Relaxed structures: P4/nmm BiOBr(001) on P42/ncm AuI(001)

5 cells of BiOBr(001) on 4 of AuI(001), with [2-10] along [100]; the film is strained by −2.5% and −2.5% in the plane and +4.0% along its normal. The learned potential PET-MAD placed the film on the substrate, for up to three pairs of terminations. DFT then relaxed up to 6 Å on each side of the interface, with the rest of the substrate held and the rest of the film rigid, and the same atoms of each slab alone.

The interface (24 Au, 30 Bi, 30 Br, 24 I and 30 O atoms), relaxed in r2SCAN+rVV10:
138
Lattice="8.5554 0 0 0 8.5554 0 0 0 57.6" pbc="T T F"
I 0 2.143 6.592
I 4.278 2.143 6.592
I 0 6.42 6.592
I 4.278 6.42 6.592
Au 1.066 1.072 8.756
Au 5.344 1.072 8.756
Au 3.212 3.21 8.758
Au 7.49 3.21 8.758
Au 1.066 5.349 8.756
Au 5.344 5.349 8.756
Au 3.212 7.488 8.758
Au 7.49 7.488 8.758
I 2.139 0 10.917
I 6.417 0 10.917
I 2.139 4.278 10.917
I 6.417 4.278 10.917
I 0 2.139 13.625
I 4.278 2.139 13.625
I 0 6.417 13.625
I 4.278 6.417 13.625
Au 3.208 1.069 15.771
Au 7.486 1.069 15.771
Au 1.069 3.208 15.771
Au 5.347 3.208 15.771
Au 3.208 5.347 15.771
Au 7.486 5.347 15.771
Au 1.069 7.486 15.771
Au 5.347 7.486 15.771
I 2.139 0 17.917
I 6.417 0 17.917
I 2.139 4.278 17.917
I 6.417 4.278 17.917
I 0.048 2.105 20.575
I 8.517 6.423 20.575
I 4.314 2.119 20.684
I 4.24 6.428 20.689
Au 7.513 3.153 22.718
Au 1.047 5.378 22.724
Au 5.381 1.007 22.812
Au 1.067 1.071 22.773
Au 3.188 3.227 22.777
Au 5.368 5.305 22.773
Au 3.17 7.53 22.822
Au 7.49 7.46 22.764
I 6.436 4.152 24.881
I 2.12 4.376 24.889
I 2.125 0.096 24.973
I 6.422 8.433 24.959
Br 7.734 1.66 28.268
Br 2.607 3.332 28.324
Br 5.995 5.087 28.332
Br 0.869 6.759 28.269
Br 4.301 8.485 28.291
Bi 1.733 0.785 29.914
Bi 5.159 2.494 29.919
Bi 0.024 4.209 29.916
Bi 3.443 5.924 29.919
Bi 6.87 7.634 29.917
O 6.015 0.788 31.2
O 3.447 1.639 31.196
O 0.88 2.495 31.195
O 6.871 3.355 31.199
O 4.301 4.21 31.198
O 1.731 5.063 31.199
O 7.723 5.925 31.195
O 5.155 6.779 31.196
O 2.588 7.63 31.199
O 0.023 8.488 31.197
Bi 7.725 1.644 32.475
Bi 2.591 3.353 32.471
Bi 6.012 5.066 32.47
Bi 0.878 6.776 32.475
Bi 4.301 8.487 32.474
Br 1.734 0.788 34.084
Br 5.156 2.499 34.084
Br 0.023 4.21 34.084
Br 3.445 5.921 34.084
Br 6.867 7.632 34.084
Br 7.723 1.646 36.766
Br 2.59 3.357 36.766
Br 6.012 5.068 36.766
Br 0.878 6.779 36.766
Br 4.301 8.491 36.766
Bi 1.732 0.791 38.373
Bi 5.154 2.502 38.373
Bi 0.021 4.213 38.373
Bi 3.443 5.924 38.373
Bi 6.865 7.635 38.373
O 6.01 0.79 39.66
O 3.443 1.645 39.659
O 0.877 2.502 39.66
O 6.865 3.356 39.659
O 4.299 4.213 39.66
O 1.732 5.067 39.659
O 7.721 5.924 39.66
O 5.154 6.778 39.659
O 2.588 7.635 39.66
O 0.021 8.489 39.659
Bi 7.724 1.647 40.945
Bi 2.591 3.357 40.945
Bi 6.013 5.069 40.945
Bi 0.88 6.78 40.945
Bi 4.302 8.491 40.945
Br 1.734 0.788 42.554
Br 5.156 2.499 42.554
Br 0.023 4.21 42.554
Br 3.445 5.921 42.554
Br 6.867 7.632 42.554
Br 7.723 1.646 45.236
Br 2.59 3.357 45.236
Br 6.012 5.068 45.236
Br 0.878 6.779 45.236
Br 4.301 8.491 45.236
Bi 1.731 0.793 46.834
Bi 5.153 2.504 46.834
Bi 0.02 4.215 46.834
Bi 3.442 5.926 46.834
Bi 6.864 7.637 46.834
O 6.008 0.791 48.118
O 3.441 1.646 48.117
O 0.874 2.502 48.118
O 6.863 3.357 48.117
O 4.297 4.213 48.118
O 1.73 5.068 48.117
O 7.719 5.924 48.118
O 5.152 6.779 48.117
O 2.586 7.635 48.118
O 0.019 8.49 48.117
Bi 7.719 1.646 49.397
Bi 2.586 3.357 49.397
Bi 6.008 5.068 49.397
Bi 0.875 6.779 49.397
Bi 4.297 8.49 49.397
Br 1.731 0.789 51.034
Br 5.153 2.5 51.034
Br 0.02 4.211 51.034
Br 3.442 5.922 51.034
Br 6.864 7.633 51.034

The strained slab of P4/nmm BiOBr(001) alone (30 Bi, 30 Br and 30 O atoms), relaxed in r2SCAN+rVV10:
90
Lattice="8.5554 0 0 0 8.5554 0 0 0 35.84" pbc="T T F"
Br 7.724 1.641 6.546
Br 2.591 3.352 6.546
Br 6.013 5.064 6.546
Br 0.88 6.775 6.546
Br 4.302 8.486 6.546
Bi 1.735 0.787 8.184
Bi 5.157 2.498 8.184
Bi 0.024 4.209 8.184
Bi 3.446 5.92 8.184
Bi 6.868 7.631 8.184
O 6.012 0.787 9.464
O 3.445 1.643 9.463
O 0.879 2.498 9.464
O 6.868 3.354 9.463
O 4.301 4.209 9.464
O 1.734 5.065 9.463
O 7.723 5.92 9.464
O 5.157 6.776 9.463
O 2.59 7.631 9.464
O 0.023 8.487 9.463
Bi 7.724 1.644 10.745
Bi 2.59 3.355 10.745
Bi 6.013 5.066 10.745
Bi 0.879 6.777 10.745
Bi 4.301 8.489 10.745
Br 1.737 0.786 12.345
Br 5.159 2.498 12.345
Br 0.026 4.209 12.345
Br 3.448 5.92 12.345
Br 6.87 7.631 12.345
Br 7.725 1.645 15.026
Br 2.592 3.356 15.026
Br 6.014 5.067 15.026
Br 0.881 6.778 15.026
Br 4.303 8.489 15.026
Bi 1.735 0.789 16.634
Bi 5.157 2.5 16.634
Bi 0.024 4.211 16.634
Bi 3.446 5.922 16.634
Bi 6.868 7.634 16.634
O 6.013 0.789 17.921
O 3.446 1.643 17.919
O 0.879 2.5 17.921
O 6.868 3.355 17.919
O 4.301 4.211 17.921
O 1.734 5.066 17.919
O 7.724 5.922 17.921
O 5.157 6.777 17.919
O 2.59 7.633 17.921
O 0.023 8.488 17.919
Bi 7.727 1.645 19.205
Bi 2.594 3.356 19.205
Bi 6.016 5.067 19.205
Bi 0.883 6.778 19.205
Bi 4.305 8.489 19.205
Br 1.737 0.786 20.815
Br 5.159 2.498 20.815
Br 0.026 4.209 20.815
Br 3.448 5.92 20.815
Br 6.87 7.631 20.815
Br 7.725 1.645 23.496
Br 2.592 3.356 23.496
Br 6.014 5.067 23.496
Br 0.881 6.778 23.496
Br 4.303 8.489 23.496
Bi 1.733 0.791 25.095
Bi 5.155 2.502 25.095
Bi 0.022 4.213 25.095
Bi 3.444 5.925 25.095
Bi 6.867 7.636 25.095
O 6.01 0.789 26.378
O 3.443 1.645 26.377
O 0.877 2.5 26.378
O 6.866 3.356 26.377
O 4.299 4.212 26.378
O 1.732 5.067 26.377
O 7.721 5.922 26.378
O 5.155 6.778 26.377
O 2.588 7.634 26.378
O 0.021 8.489 26.377
Bi 7.722 1.645 27.657
Bi 2.589 3.356 27.657
Bi 6.011 5.067 27.657
Bi 0.878 6.778 27.657
Bi 4.3 8.489 27.657
Br 1.734 0.787 29.294
Br 5.156 2.499 29.294
Br 0.023 4.21 29.294
Br 3.445 5.921 29.294
Br 6.867 7.632 29.294
